Relaxed surfaces of Na2O (Fm-3m)

Miller indices refer to the conventional cell with roughly a = 5.5 Å. A slab's termination, or an adsorbate's site, needn't be the most stable one. Unless it was free, the lattice is the bulk crystal's, which may come from another functional.

A (111) slab with H added as an adsorbate (1 H, 18 Na and 9 O atoms, net moment 0.6 μB), relaxed in RPBE with the first 15 atoms held:
28
Lattice="0 6.9737 0 -6.0394 3.4869 0 0 0 23.0386" pbc="T T F"
Na -2.013 1.162 6.157
Na -4.026 4.649 6.157
Na 0 4.649 6.157
O 0 0 6.985
O -2.013 3.487 6.985
O -4.026 6.974 6.985
Na -4.026 2.325 7.798
Na 0 2.325 7.798
Na -2.013 5.811 7.798
Na 0 0 9.45
Na -2.013 3.487 9.45
Na -4.026 6.974 9.45
O -4.026 2.325 10.269
O 0 2.325 10.269
O -2.013 5.811 10.269
Na -2.014 1.162 10.981
Na -4.027 4.652 11.09
Na -6.038 8.134 11.09
Na -4.031 2.33 12.734
Na -6.038 5.812 12.738
Na -2.01 5.805 12.734
O -2.02 8.131 13.382
O -4.026 4.649 13.592
O 0 4.649 13.592
H -2.01 1.164 14.358
Na -5.673 3.275 14.726
Na -2.013 3.911 14.726
Na -4.376 6.772 14.708

A (111) slab (18 Na and 9 O atoms), relaxed in RPBE with the first 15 atoms held:
27
Lattice="0 6.9737 0 -6.0394 3.4869 0 0 0 23.0386" pbc="T T F"
Na -2.013 1.162 6.157
Na -4.026 4.649 6.157
Na 0 4.649 6.157
O 0 0 6.985
O -2.013 3.487 6.985
O -4.026 6.974 6.985
Na -4.026 2.325 7.798
Na 0 2.325 7.798
Na -2.013 5.811 7.798
Na 0 0 9.45
Na -2.013 3.487 9.45
Na -4.026 6.974 9.45
O -4.026 2.325 10.269
O 0 2.325 10.269
O -2.013 5.811 10.269
Na -2.012 1.163 11.087
Na -4.026 4.65 11.089
Na -6.039 8.136 11.089
Na -4.025 2.326 12.743
Na -0.001 2.324 12.745
Na -2.011 5.812 12.743
O -2.012 1.162 13.557
O -4.026 4.649 13.555
O 0.001 4.65 13.555
Na -6.038 3.487 14.384
Na -2.013 3.489 14.384
Na -4.025 6.975 14.382
